Relaxed point defects in PbTi3O7 (P21/m)

Each is one defect in a periodic cell, named by the atoms that it adds and removes. Nearby atoms may have rearranged, and its site needn't be the most stable one. Unless it was free, the lattice is the bulk crystal's, which may come from another functional.

One O vacancy (O55Pb8Ti24, charge +2), loosely relaxed in r2SCAN:
87
Lattice="6.6079 -7.6107 -0.0031 6.6079 7.6107 -0.0031 -1.5282 0 10.6482" pbc="T T T"
O 7.66 -4.76 0.555
O 1.049 -0.948 0.561
O 7.626 -0.929 0.63
O 7.625 2.827 0.635
O 3.008 0.949 0.724
O 9.653 -2.88 0.755
O 3.037 -2.835 0.758
O 9.644 0.949 0.783
Ti 9.44 -0.957 1.066
Ti 2.825 -0.943 1.082
Ti 2.825 2.84 1.083
Ti 9.443 2.854 1.066
Pb 6.426 -6.659 1.582
Pb 6.42 -2.862 1.61
Pb 6.423 4.77 1.611
O 4.689 -4.741 1.863
O 11.298 -0.966 1.858
O 4.716 -0.89 1.866
Pb 6.546 0.965 1.929
O 4.718 2.787 1.867
O 2.446 -0.958 3.025
O 9.043 -0.944 3.038
O 9.044 2.845 3.04
O 2.447 2.86 3.023
Ti 4.412 -4.76 3.667
Ti 4.406 -0.955 3.664
Ti 11.019 -0.951 3.662
Ti 4.405 2.855 3.664
O 6.344 -4.749 3.921
O 6.363 -0.879 3.914
O 6.365 2.779 3.914
O 6.342 6.649 3.919
O 4.358 -2.843 4.092
O 4.329 0.949 4.095
O 10.945 0.949 4.067
O 4.358 4.742 4.089
Ti 7.975 -4.733 4.606
Ti 1.364 -0.975 4.607
Ti 7.994 -0.951 4.638
Ti 7.997 2.858 4.641
O 8.215 -2.848 5.097
O 1.588 0.951 5.092
O 8.253 0.954 5.103
O 8.215 4.754 5.099
O 3.454 -4.748 5.547
O 10.061 -0.963 5.541
O 3.433 -0.946 5.543
O 3.435 2.848 5.543
Ti 3.714 -2.837 6.022
Ti 10.287 0.949 5.998
Ti 3.72 0.952 6.018
Ti 3.711 4.741 6.021
O 7.323 -4.749 6.548
O 0.713 -0.956 6.551
O 7.341 -0.95 6.571
O 7.34 2.859 6.573
O 5.345 -6.657 6.67
O 5.34 0.953 6.714
O 5.331 -2.812 6.758
Ti 0.614 0.951 6.831
O 5.329 4.716 6.756
Ti 7.275 -2.844 6.971
Ti 7.268 0.955 6.983
Ti 7.273 4.754 6.97
O 9.224 -2.868 7.6
O 2.614 -2.842 7.604
O 2.596 0.95 7.619
O 9.258 0.952 7.601
O 0.277 0.952 8.749
O 6.966 -2.804 8.801
O 7.008 0.95 8.781
O 6.96 4.709 8.801
Pb 5.187 -4.752 9.029
Pb 5.186 6.658 9.031
Pb 5.37 -1.044 9.086
Pb 5.368 2.945 9.089
Ti 1.934 0.95 9.424
Ti 8.887 -2.871 9.564
Ti 2.272 -2.837 9.564
Ti 8.871 0.951 9.566
O 2.175 -0.898 9.842
O 2.183 2.796 9.84
O 8.678 -0.96 9.856
O 8.672 2.862 9.856
O 4.071 -2.864 10.033
O 10.667 0.955 10.045
O 4.079 4.768 10.034

One Ti vacancy (O56Pb8Ti23, charge -4), loosely relaxed in r2SCAN:
87
Lattice="6.6079 -7.6107 -0.0031 6.6079 7.6107 -0.0031 -1.5282 0 10.6482" pbc="T T T"
O 7.654 -4.779 0.59
O 7.621 -0.952 0.588
O 1.045 -0.931 0.592
O 7.623 2.855 0.587
O 3.014 -2.863 0.786
O 9.621 -2.846 0.782
O 9.635 0.951 0.782
O 3.059 0.95 0.88
Ti 2.813 -0.931 1.127
Ti 9.416 -0.948 1.071
Ti 2.816 2.83 1.125
Ti 9.417 2.847 1.071
Pb 6.414 -6.659 1.494
Pb 6.44 -2.903 1.562
Pb 6.366 0.951 1.598
Pb 6.441 4.804 1.562
O 4.696 -4.748 1.858
O 4.72 -0.992 1.86
O 11.303 -0.961 1.854
O 4.721 2.898 1.859
O 2.463 -0.986 3.042
O 9.055 -0.936 3.022
O 9.054 2.836 3.022
O 2.465 2.892 3.041
Ti 4.365 -0.938 3.65
Ti 4.365 2.844 3.65
Ti 4.441 -4.763 3.676
Ti 11.049 -0.949 3.671
O 6.338 -4.788 3.948
O 6.331 -0.992 3.935
O 6.331 2.896 3.936
O 6.337 6.693 3.947
O 4.354 0.953 4.008
O 4.345 -2.863 4.071
O 10.959 0.95 4.083
O 4.347 4.765 4.073
Ti 7.961 -0.96 4.606
Ti 7.961 2.86 4.606
Ti 7.923 -4.817 4.807
Ti 1.312 -0.884 4.812
O 1.747 0.955 5.013
O 8.272 -2.824 5.076
O 8.198 0.95 5.052
O 8.271 4.73 5.074
O 3.481 -4.752 5.541
O 10.09 -0.958 5.537
O 3.432 -0.952 5.556
O 3.433 2.858 5.556
Ti 3.715 -2.855 6.004
Ti 10.295 0.95 6.029
Ti 3.717 4.76 6.007
Ti 3.608 0.954 6.064
O 7.362 -0.925 6.529
O 7.364 2.827 6.53
O 7.311 -4.618 6.552
O 0.703 -1.088 6.555
O 5.36 0.953 6.574
O 5.34 -2.783 6.691
O 5.343 4.686 6.693
O 5.121 -6.66 6.95
Ti 7.204 0.95 6.946
Ti 7.304 -2.816 6.979
Ti 7.307 4.719 6.978
O 2.668 -2.881 7.61
O 9.274 -2.826 7.607
O 9.146 0.951 7.6
O 2.899 0.953 7.721
Pb 5.503 -4.916 8.791
O 7.017 -2.812 8.783
O 6.933 0.949 8.776
O 7.02 4.715 8.782
Pb 5.5 6.816 8.79
O 0.364 0.948 9.037
Pb 5.172 -0.903 9.07
Pb 5.174 2.805 9.069
Ti 2.13 0.951 9.458
Ti 8.869 0.952 9.511
Ti 2.284 -2.856 9.585
Ti 8.891 -2.852 9.581
O 2.076 -0.96 9.864
O 8.657 -0.938 9.868
O 10.675 0.951 9.947
O 8.658 2.84 9.869
O 2.074 2.862 9.864
O 4.057 -2.854 10.072
O 4.073 0.952 10.141
O 4.055 4.753 10.073

One Ti vacancy (O56Pb8Ti23, charge -3, atomic moments summing to 0.9 μB), loosely relaxed in r2SCAN:
87
Lattice="6.6079 -7.6107 -0.0031 6.6079 7.6107 -0.0031 -1.5282 0 10.6482" pbc="T T T"
O 7.657 -4.78 0.586
O 7.628 -0.958 0.595
O 1.049 -0.93 0.588
O 7.629 2.862 0.595
O 3.031 -2.863 0.779
O 9.637 -2.847 0.775
O 9.639 0.95 0.773
O 3.078 0.95 0.879
Ti 2.824 -0.929 1.134
Ti 9.42 -0.95 1.08
Ti 2.825 2.828 1.133
Ti 9.422 2.848 1.08
Pb 6.407 -6.659 1.506
Pb 6.43 -2.901 1.552
Pb 6.369 0.952 1.589
Pb 6.431 4.802 1.553
O 4.698 -4.757 1.86
O 4.724 -0.998 1.859
O 11.305 -0.951 1.855
O 4.725 2.902 1.858
O 2.467 -0.991 3.032
O 9.062 -0.93 3.025
O 9.061 2.831 3.025
O 2.468 2.895 3.033
Ti 4.445 -4.767 3.684
Ti 4.371 -0.942 3.655
Ti 11.054 -0.945 3.68
Ti 4.371 2.847 3.654
O 6.347 -4.788 3.924
O 6.337 -0.991 3.92
O 6.338 2.894 3.92
O 6.346 6.692 3.922
O 4.36 0.953 4.007
O 4.352 -2.868 4.084
O 10.979 0.949 4.112
O 4.355 4.77 4.087
Ti 7.961 -0.962 4.605
Ti 7.962 2.86 4.606
Ti 7.925 -4.82 4.8
Ti 1.316 -0.884 4.801
O 1.746 0.954 4.999
O 8.267 -2.822 5.076
O 8.196 0.95 5.059
O 8.265 4.727 5.073
O 3.49 -4.76 5.555
O 3.431 -0.954 5.552
O 10.097 -0.952 5.551
O 3.433 2.858 5.552
Ti 3.702 -2.856 6.01
Ti 10.291 0.949 6.049
Ti 3.706 4.758 6.012
Ti 3.597 0.953 6.061
O 7.291 -4.625 6.534
O 0.685 -1.082 6.536
O 7.339 -0.934 6.524
O 7.34 2.836 6.526
O 5.35 0.953 6.579
O 5.316 -2.796 6.733
O 5.32 4.701 6.735
Ti 7.19 0.95 6.922
Ti 7.285 -2.832 6.964
Ti 7.292 4.737 6.965
O 5.087 -6.665 7.055
O 2.637 -2.884 7.605
O 9.242 -2.825 7.6
O 9.12 0.951 7.591
O 2.882 0.952 7.712
O 6.997 -2.83 8.793
O 6.924 0.95 8.773
O 6.999 4.737 8.794
Pb 5.534 -4.919 8.866
Pb 5.538 6.821 8.868
O 0.354 0.95 9.046
Pb 5.211 -0.909 9.074
Pb 5.214 2.812 9.075
Ti 2.169 0.951 9.46
Ti 8.833 0.952 9.496
Ti 2.276 -2.855 9.574
Ti 8.88 -2.851 9.568
O 2.086 -0.956 9.853
O 8.66 -0.936 9.855
O 10.691 0.948 9.899
O 8.662 2.838 9.856
O 2.085 2.86 9.851
O 4.076 -2.892 10.017
O 4.075 4.796 10.014
O 4.071 0.954 10.123

One Pb vacancy (O56Pb7Ti24, charge -2), loosely relaxed in r2SCAN:
87
Lattice="6.6079 -7.6107 -0.0031 6.6079 7.6107 -0.0031 -1.5282 0 10.6482" pbc="T T T"
O 7.637 -4.714 0.572
O 1.033 -1.002 0.572
O 7.623 -0.967 0.59
O 7.625 2.866 0.588
O 9.634 -2.868 0.768
O 3.027 -2.847 0.771
O 3.046 0.947 0.762
O 9.622 0.949 0.79
Ti 9.431 -0.959 1.063
Ti 2.751 -0.926 1.081
Ti 2.748 2.822 1.078
Ti 9.429 2.857 1.069
Pb 6.415 -2.967 1.605
Pb 6.422 0.948 1.595
Pb 6.41 4.863 1.611
O 4.665 -4.686 1.862
O 4.697 -0.951 1.862
O 11.271 -1.026 1.859
O 4.692 2.848 1.862
O 2.434 -0.973 3.037
O 9.027 -0.933 3.035
O 9.027 2.831 3.032
O 2.431 2.87 3.038
Ti 4.437 -4.791 3.629
Ti 4.41 -0.969 3.646
Ti 11.038 -0.922 3.626
Ti 4.411 2.866 3.647
O 6.331 -4.732 3.972
O 6.336 -0.958 3.956
O 6.334 2.853 3.958
O 6.33 6.63 3.97
O 4.323 -2.862 4.068
O 4.324 0.948 4.056
O 10.928 0.949 4.075
O 4.321 4.758 4.068
Ti 7.973 -4.765 4.617
Ti 1.361 -0.95 4.622
Ti 7.98 -0.954 4.62
Ti 7.98 2.851 4.62
O 8.234 -2.858 5.093
O 1.617 0.949 5.095
O 8.222 0.949 5.082
O 8.235 4.755 5.091
O 3.454 -4.761 5.544
O 3.456 -0.952 5.544
O 10.061 -0.951 5.543
O 3.455 2.853 5.542
Ti 3.723 -2.86 6
Ti 3.719 0.951 5.993
Ti 10.318 0.95 6.011
Ti 3.723 4.764 6.002
O 7.366 -4.761 6.573
O 7.357 -0.955 6.57
O 0.759 -0.949 6.572
O 7.359 2.856 6.569
O 5.354 -6.658 6.697
O 5.365 -2.858 6.679
O 5.351 0.953 6.674
O 5.365 4.758 6.679
Ti 7.292 -2.857 6.979
Ti 7.284 0.949 6.982
Ti 0.675 0.952 6.982
Ti 7.291 4.755 6.978
O 9.266 -2.861 7.598
O 2.658 -2.849 7.601
O 2.654 0.95 7.597
O 9.224 0.95 7.569
O 7.009 -2.832 8.774
O 0.4 0.949 8.783
O 6.978 0.948 8.771
O 7.009 4.73 8.773
Pb 5.256 -4.816 9.119
Pb 5.287 -0.974 9.063
Pb 5.284 2.87 9.06
Pb 5.257 6.716 9.112
Ti 8.871 -2.871 9.583
Ti 2.266 -2.842 9.584
Ti 2.288 0.947 9.566
Ti 8.899 0.952 9.585
O 2.064 -0.947 9.845
O 2.061 2.845 9.847
O 8.66 -0.959 9.862
O 10.65 0.949 9.893
O 8.661 2.858 9.86
O 4.059 -2.861 10.063
O 4.08 0.949 10.054
O 4.059 4.761 10.064

One interstitial O atom (O57Pb8Ti24, charge -2), loosely relaxed in r2SCAN:
89
Lattice="6.6079 -7.6107 -0.0031 6.6079 7.6107 -0.0031 -1.5282 0 10.6482" pbc="T T T"
O 7.585 -4.755 0.507
O 1.019 -0.97 0.585
O 7.598 -0.969 0.622
O 7.627 2.889 0.572
O 9.658 -2.809 0.729
O 2.957 1.005 0.744
O 3.092 -2.838 0.807
O 9.586 0.958 0.756
Ti 2.819 -0.876 1.056
Ti 9.407 -0.93 1.078
Ti 9.429 2.886 1.056
Ti 2.605 3.02 1.408
Pb 6.412 0.938 1.549
Pb 6.413 -6.665 1.562
Pb 6.289 -2.846 1.586
Pb 6.39 4.752 1.587
O 11.299 -0.939 1.848
O 4.667 -4.878 1.865
O 4.66 -0.802 1.868
O 4.617 2.961 1.88
O 8.234 -3.542 2.736
O 2.448 -0.949 3.05
O 9.076 -0.876 3.038
O 9.035 2.866 3.026
O 2.655 2.085 3.117
Ti 4.446 -4.794 3.678
Ti 4.411 -0.95 3.67
Ti 11.024 -0.98 3.66
Ti 4.482 2.761 3.69
O 6.381 -1.069 3.86
O 6.381 2.84 3.896
O 6.338 6.67 3.931
O 6.298 -4.87 3.986
O 4.324 4.723 4.05
O 4.343 -2.87 4.06
O 10.912 0.923 4.086
O 4.572 0.869 4.195
Ti 8.067 -4.626 4.339
Ti 7.978 -0.96 4.604
Ti 1.374 -0.919 4.633
Ti 8.014 2.857 4.61
O 1.642 0.929 5.126
O 8.216 0.947 5.085
O 8.231 4.759 5.083
O 8.278 -2.814 5.158
O 3.451 -4.77 5.536
O 10.093 -0.965 5.547
O 3.442 2.841 5.486
O 3.457 -0.965 5.55
Ti 3.709 -2.862 5.999
Ti 3.688 0.939 6.04
Ti 10.322 0.934 6.007
Ti 3.699 4.745 6.007
O 7.355 -4.726 6.517
O 7.32 -0.932 6.544
O 7.347 2.855 6.542
O 0.722 -0.953 6.564
O 5.35 -6.649 6.687
O 5.344 -2.846 6.691
O 5.347 4.725 6.679
O 5.322 0.981 6.778
Ti 0.693 1.021 6.911
Ti 7.287 -2.873 6.955
Ti 7.256 0.965 6.964
Ti 7.276 4.771 6.954
O 2.625 -2.854 7.567
O 9.272 -2.835 7.59
O 9.245 0.946 7.592
O 2.641 0.96 7.589
O 0.396 0.99 8.744
O 7.004 -2.854 8.764
O 6.996 1.008 8.774
O 6.987 4.751 8.762
Pb 5.281 -4.752 9.014
Pb 5.274 -0.932 9.038
Pb 5.228 2.858 9.044
Pb 5.311 6.672 9.03
Ti 8.872 -2.867 9.575
Ti 2.253 -2.82 9.558
Ti 8.864 0.95 9.554
Ti 2.194 1.056 9.621
O 8.63 -0.919 9.84
O 2.132 2.896 9.763
O 4.054 -2.82 9.883
O 2.025 -0.931 9.866
O 8.678 2.873 9.868
O 4.048 0.945 10.049
O 10.661 0.937 10.031
O 4.079 4.819 10.042

One interstitial O atom (O57Pb8Ti24, charge -1, atomic moments summing to 0.9 μB), loosely relaxed in r2SCAN:
89
Lattice="6.6079 -7.6107 -0.0031 6.6079 7.6107 -0.0031 -1.5282 0 10.6482" pbc="T T T"
O 7.582 -4.758 0.459
O 7.588 -0.983 0.635
O 1.014 -0.931 0.59
O 7.627 2.858 0.576
O 9.638 -2.819 0.749
O 3.013 -2.837 0.776
O 2.992 1 0.779
O 9.626 0.963 0.785
Ti 2.806 -0.886 1.066
Ti 9.425 -0.932 1.085
Ti 9.414 2.878 1.063
Ti 2.633 2.983 1.318
Pb 6.388 -6.662 1.547
Pb 6.325 -2.849 1.498
Pb 6.381 0.941 1.556
Pb 6.393 4.752 1.585
O 11.3 -0.957 1.845
O 4.7 -0.949 1.849
O 4.719 -4.723 1.859
O 4.639 2.966 1.869
O 8.081 -3.598 2.688
O 2.469 -0.924 3.044
O 9.078 -0.898 3.039
O 9.052 2.851 3.021
O 2.653 2.221 3.118
Ti 4.432 -4.773 3.684
Ti 4.427 -0.963 3.675
Ti 11.026 -0.97 3.664
Ti 4.487 2.795 3.684
O 6.384 -1.061 3.866
O 6.392 2.841 3.89
O 6.349 6.673 3.921
O 6.259 -4.893 4.061
O 4.345 -2.87 4.082
O 10.903 0.926 4.064
O 4.324 4.727 4.052
O 4.537 0.875 4.15
Ti 8.005 -4.653 4.409
Ti 7.984 -0.963 4.605
Ti 1.379 -0.916 4.628
Ti 8.016 2.854 4.616
O 8.274 -2.831 5.146
O 1.648 0.948 5.112
O 8.221 0.945 5.087
O 8.241 4.762 5.085
O 3.451 -4.766 5.541
O 3.465 -0.96 5.548
O 10.092 -0.966 5.542
O 3.465 2.843 5.505
Ti 3.713 -2.855 6.015
Ti 3.699 0.947 6.03
Ti 10.324 0.934 6.001
Ti 3.707 4.74 6.013
O 7.368 -4.728 6.517
O 7.335 -0.938 6.547
O 7.355 2.859 6.542
O 0.741 -0.946 6.555
O 5.354 -6.654 6.68
O 5.351 -2.842 6.699
O 5.358 4.741 6.681
O 5.335 0.972 6.757
Ti 0.695 1.014 6.919
Ti 7.282 4.773 6.945
Ti 7.292 -2.864 6.964
Ti 7.265 0.96 6.96
O 2.639 -2.846 7.594
O 9.274 -2.845 7.599
O 9.249 0.946 7.592
O 2.647 0.968 7.591
O 0.397 0.995 8.746
O 7.003 -2.856 8.769
O 6.999 0.992 8.776
O 6.996 4.754 8.762
Pb 5.257 -4.763 8.975
Pb 5.274 -0.927 9.034
Pb 5.243 2.853 9.035
Pb 5.301 6.67 9.024
Ti 8.872 -2.869 9.576
Ti 2.22 -2.82 9.57
Ti 2.205 1.045 9.611
Ti 8.862 0.953 9.551
O 2.091 2.892 9.835
O 2.027 -0.927 9.87
O 8.627 -0.926 9.858
O 8.678 2.871 9.869
O 4.058 -2.823 9.974
O 10.662 0.937 10.019
O 4.047 0.951 10.035
O 4.073 4.806 10.042

One interstitial Ti atom (O56Pb8Ti25, charge +4), loosely relaxed in r2SCAN:
89
Lattice="6.6079 -7.6107 -0.0031 6.6079 7.6107 -0.0031 -1.5282 0 10.6482" pbc="T T T"
Ti 5.586 2.87 0.183
O 7.566 -4.745 0.543
O 7.612 -0.992 0.627
O 1.004 -0.889 0.632
O 7.415 2.869 0.644
O 9.567 -2.866 0.755
O 2.927 -2.836 0.777
O 2.959 0.988 0.753
O 9.533 0.96 0.771
Ti 9.446 -1.004 1.075
Ti 2.838 -0.878 1.08
Ti 2.667 2.867 1.108
Ti 9.336 2.864 1.087
Pb 6.323 -6.595 1.575
Pb 6.32 -2.896 1.574
O 4.56 -4.744 1.841
O 4.738 2.865 1.817
O 11.297 -0.988 1.86
O 4.69 -0.884 1.862
Pb 6.675 0.638 1.965
Pb 6.673 5.095 1.967
O 2.418 -0.965 3.03
O 9.026 -0.915 3.026
O 2.455 2.867 3.023
O 8.957 2.866 3.047
Ti 4.35 -4.744 3.666
Ti 4.375 -0.96 3.674
Ti 10.981 -0.915 3.672
Ti 4.416 2.865 3.729
O 6.306 -4.742 3.877
O 6.338 -0.96 3.916
O 6.339 6.689 3.922
O 6.299 2.866 3.983
O 4.317 -2.846 4.076
O 4.334 0.957 4.068
O 10.926 0.968 4.073
O 4.332 4.774 4.067
Ti 7.924 -4.745 4.589
Ti 7.98 -0.991 4.629
Ti 1.376 -0.891 4.636
Ti 7.952 2.863 4.673
O 8.226 -2.864 5.087
O 8.21 0.948 5.087
O 1.62 0.986 5.088
O 8.208 4.781 5.091
O 3.417 -4.745 5.539
O 3.435 -0.94 5.532
O 10.041 -0.938 5.529
O 3.498 2.866 5.527
Ti 3.703 -2.847 6.018
Ti 3.713 0.947 5.999
Ti 10.318 0.969 6.016
Ti 3.713 4.787 5.997
O 7.326 -4.744 6.522
O 7.339 -0.979 6.541
O 0.734 -0.901 6.546
O 7.309 2.864 6.632
O 5.342 -6.647 6.716
O 5.336 -2.84 6.717
O 5.351 0.971 6.695
O 5.348 4.761 6.695
Ti 7.239 -2.874 6.947
Ti 7.352 0.867 6.936
Ti 7.34 4.862 6.941
Ti 0.639 0.994 6.951
O 2.623 -2.833 7.596
O 9.237 -2.848 7.599
O 2.632 0.971 7.601
O 9.236 0.952 7.591
Pb 5.587 2.861 8.386
O 6.974 0.887 8.743
O 6.969 4.844 8.748
O 6.979 -2.876 8.78
O 0.376 0.995 8.783
Pb 5.157 -4.75 8.975
Pb 5.23 -0.92 9.111
Pb 5.23 6.649 9.114
Ti 8.775 -2.795 9.482
Ti 2.169 0.917 9.491
Ti 2.203 -2.861 9.589
Ti 8.814 0.984 9.588
O 8.499 2.866 9.846
O 8.71 -0.964 9.871
O 2.108 -0.915 9.873
O 2.186 2.868 9.934
O 3.987 -2.9 10.035
O 10.596 1.019 10.035
O 4.031 1.124 10.131
O 4.028 4.616 10.132

One interstitial Pb atom (O56Pb9Ti24, charge +4), loosely relaxed in r2SCAN:
89
Lattice="6.6079 -7.6107 -0.0031 6.6079 7.6107 -0.0031 -1.5282 0 10.6482" pbc="T T T"
O 1.018 -1.069 0.57
O 7.628 2.951 0.568
O 7.694 -4.712 0.674
O 7.688 -1.011 0.662
O 3.011 0.878 0.754
O 9.621 1.005 0.755
O 3.216 -2.862 0.853
O 9.691 -2.862 0.857
Ti 9.531 -0.864 0.928
Ti 2.936 2.743 0.923
Ti 2.73 -0.96 1.089
Ti 9.34 2.842 1.086
Pb 5.425 -2.854 1.271
Pb 6.477 -6.637 1.618
Pb 6.481 0.912 1.619
Pb 6.305 4.746 1.594
O 4.756 -4.796 1.856
O 4.75 -0.92 1.856
O 11.275 -0.86 1.872
O 4.668 2.744 1.872
Pb 7.889 -2.88 2.452
O 2.483 -0.948 3.031
O 9.094 2.834 3.027
O 9.022 -1.065 3.073
O 2.424 2.943 3.084
Ti 4.458 -4.803 3.748
Ti 11.05 -0.964 3.678
Ti 4.442 2.844 3.682
Ti 4.455 -0.923 3.751
O 6.351 2.858 3.904
O 6.347 6.631 3.905
O 6.37 -4.769 3.975
O 4.377 -2.863 4.035
O 6.363 -0.952 3.977
O 4.352 0.947 4.091
O 10.961 0.936 4.084
O 4.33 4.744 4.065
Ti 1.375 -0.98 4.591
Ti 7.986 2.861 4.587
Ti 7.975 -4.862 4.795
Ti 7.971 -0.867 4.784
O 8.214 -2.862 5.096
O 1.645 0.908 5.106
O 8.258 0.975 5.102
O 8.241 4.748 5.058
O 3.5 -4.758 5.525
O 3.498 -0.967 5.525
O 10.052 -0.95 5.547
O 3.444 2.833 5.555
Ti 3.747 -2.862 5.98
Ti 3.746 0.944 6.036
Ti 10.35 0.942 6.031
Ti 3.69 4.747 5.993
O 0.742 -0.981 6.524
O 7.352 2.864 6.52
O 7.364 -4.791 6.623
O 7.363 -0.933 6.619
O 5.369 -6.682 6.715
O 5.361 -2.863 6.702
O 5.371 0.957 6.716
O 5.329 4.748 6.674
Ti 7.212 4.746 6.876
Ti 7.265 -2.857 6.985
Ti 0.669 0.868 7.012
Ti 7.283 1.015 7.01
O 2.62 -2.865 7.538
O 9.25 -2.859 7.595
O 2.664 0.887 7.606
O 9.272 0.995 7.603
O 6.964 4.748 8.727
O 7.01 -2.858 8.785
O 0.413 0.849 8.796
O 7.022 1.03 8.793
Pb 5.209 2.841 9.017
Pb 5.208 6.655 9.017
Pb 5.401 -4.787 9.063
Pb 5.396 -0.934 9.057
Ti 2.146 -2.863 9.346
Ti 8.886 -2.858 9.507
Ti 2.333 0.831 9.514
Ti 8.938 1.051 9.517
O 8.677 -0.931 9.809
O 2.065 2.817 9.806
O 4.078 -2.862 9.868
O 2.081 -1.017 9.862
O 8.685 2.903 9.858
O 4.032 4.746 10.033
O 4.077 0.923 10.078
O 10.685 0.967 10.072

One interstitial Pb atom (O56Pb9Ti24, charge +2), relaxed in r2SCAN:
89
Lattice="6.6079 -7.6107 -0.0031 6.6079 7.6107 -0.0031 -1.5282 0 10.6482" pbc="T T T"
O 1.008 -1.054 0.592
O 7.616 2.95 0.591
O 7.706 -4.673 0.67
O 7.709 -1.046 0.67
O 2.955 0.896 0.725
O 9.56 1.001 0.724
O 3.19 -2.856 0.836
O 9.789 -2.859 0.832
Ti 9.543 -0.844 0.952
Ti 2.931 2.74 0.962
Ti 2.745 -0.964 1.104
Ti 9.354 2.862 1.101
Pb 5.504 -2.857 1.217
Pb 6.485 -6.617 1.636
Pb 6.488 0.901 1.636
Pb 6.298 4.755 1.61
O 4.661 -4.96 1.898
O 4.66 -0.753 1.897
O 11.295 -0.833 1.877
O 4.692 2.729 1.878
Pb 7.978 -2.855 2.56
O 2.437 -0.965 3.043
O 9.046 2.865 3.04
O 9.078 -0.838 3.119
O 2.477 2.737 3.117
Ti 4.444 -4.792 3.713
Ti 4.449 -0.921 3.712
Ti 11.01 -0.927 3.69
Ti 4.41 2.822 3.691
O 6.337 2.87 3.924
O 6.331 6.637 3.923
O 6.378 -4.772 3.985
O 4.372 -2.856 4.041
O 6.377 -0.939 3.985
O 4.25 4.753 4.033
O 4.379 0.943 4.149
O 10.985 0.954 4.148
Ti 1.356 -0.981 4.602
Ti 7.968 2.88 4.602
Ti 7.986 -4.878 4.783
Ti 7.984 -0.83 4.783
O 8.207 4.755 5.05
O 8.24 -2.853 5.14
O 1.639 0.902 5.139
O 8.248 0.999 5.139
O 3.476 -4.744 5.543
O 3.474 -0.966 5.539
O 10.059 -0.933 5.589
O 3.453 2.829 5.59
Ti 3.746 -2.853 5.984
Ti 3.751 0.928 6.048
Ti 10.356 0.971 6.045
Ti 3.67 4.752 6.011
O 0.71 -0.967 6.543
O 7.318 2.867 6.541
O 7.374 -4.786 6.635
O 7.373 -0.924 6.638
O 5.365 -2.854 6.717
O 5.317 4.754 6.657
O 5.364 -6.645 6.756
O 5.367 0.934 6.756
Ti 7.204 4.754 6.896
Ti 7.286 -2.855 6.993
Ti 0.675 0.88 7.027
Ti 7.282 1.021 7.025
O 2.562 -2.855 7.488
O 9.257 -2.858 7.612
O 2.661 0.886 7.625
O 9.268 1.013 7.624
O 6.947 4.753 8.726
O 7.028 -2.858 8.802
O 0.417 0.85 8.81
O 7.023 1.047 8.808
Pb 5.225 2.85 9.045
Pb 5.225 6.659 9.045
Pb 5.408 -4.772 9.063
Pb 5.409 -0.944 9.065
Ti 2.182 -2.856 9.356
Ti 2.33 0.844 9.535
Ti 8.936 1.055 9.533
Ti 8.894 -2.86 9.568
O 4.04 -2.858 9.663
O 8.694 -0.918 9.82
O 2.086 2.813 9.825
O 2.072 -1.009 9.874
O 8.679 2.907 9.872
O 4.066 4.754 10.029
O 4.079 0.91 10.097
O 10.684 0.987 10.094

One interstitial Pb atom (O56Pb9Ti24, charge +3, atomic moments summing to 0.9 μB), relaxed in r2SCAN:
89
Lattice="6.6079 -7.6107 -0.0031 6.6079 7.6107 -0.0031 -1.5282 0 10.6482" pbc="T T T"
O 1.013 -1.065 0.573
O 7.62 2.946 0.57
O 7.695 -4.697 0.661
O 7.696 -1.028 0.66
O 2.986 0.884 0.735
O 9.595 1 0.735
O 3.201 -2.863 0.835
O 9.738 -2.862 0.839
Ti 9.536 -0.861 0.934
Ti 2.929 2.745 0.933
Ti 2.736 -0.964 1.092
Ti 9.344 2.848 1.089
Pb 5.462 -2.862 1.218
Pb 6.483 -6.629 1.622
Pb 6.484 0.901 1.621
Pb 6.302 4.746 1.599
O 4.708 -4.876 1.869
O 11.288 -0.852 1.867
O 4.707 -0.848 1.868
O 4.679 2.736 1.868
Pb 7.931 -2.867 2.52
O 2.461 -0.958 3.03
O 9.068 2.844 3.026
O 9.058 -0.943 3.094
O 2.451 2.825 3.098
Ti 4.454 -4.798 3.725
Ti 4.458 -0.93 3.724
Ti 11.035 -0.949 3.678
Ti 4.427 2.826 3.679
O 6.345 2.859 3.911
O 6.342 6.631 3.911
O 6.372 -4.777 3.983
O 4.375 -2.864 4.036
O 6.373 -0.948 3.981
O 4.289 4.744 4.043
O 4.365 0.939 4.112
O 10.972 0.942 4.108
Ti 1.369 -0.983 4.592
Ti 7.979 2.867 4.589
Ti 7.985 -4.875 4.784
Ti 7.983 -0.849 4.783
O 8.226 4.748 5.048
O 8.232 -2.861 5.112
O 1.645 0.901 5.119
O 8.255 0.984 5.117
O 3.489 -4.754 5.528
O 3.488 -0.971 5.525
O 10.059 -0.944 5.566
O 3.451 2.825 5.569
Ti 3.748 -2.861 5.976
Ti 3.75 0.93 6.037
Ti 10.355 0.955 6.034
Ti 3.682 4.745 5.994
O 0.729 -0.978 6.528
O 7.336 2.863 6.525
O 7.373 -4.792 6.627
O 7.372 -0.932 6.626
O 5.37 -6.666 6.727
O 5.364 -2.861 6.705
O 5.372 0.94 6.728
O 5.325 4.748 6.657
Ti 7.208 4.747 6.877
Ti 7.275 -2.86 6.986
Ti 0.674 0.871 7.013
Ti 7.284 1.015 7.011
O 2.59 -2.864 7.509
O 9.255 -2.862 7.599
O 2.665 0.882 7.611
O 9.272 1.003 7.608
O 6.952 4.748 8.718
O 7.018 -2.861 8.788
O 0.416 0.844 8.797
O 7.023 1.038 8.795
Pb 5.213 2.841 9.023
Pb 5.215 6.654 9.025
Pb 5.407 -4.788 9.053
Pb 5.406 -0.937 9.053
Ti 2.154 -2.862 9.343
Ti 8.892 -2.861 9.528
Ti 2.33 0.835 9.521
Ti 8.937 1.051 9.521
O 4.057 -2.863 9.749
O 8.684 -0.927 9.808
O 2.074 2.814 9.808
O 2.076 -1.016 9.86
O 8.681 2.903 9.857
O 4.049 4.747 10.028
O 4.078 0.915 10.081
O 10.685 0.974 10.078
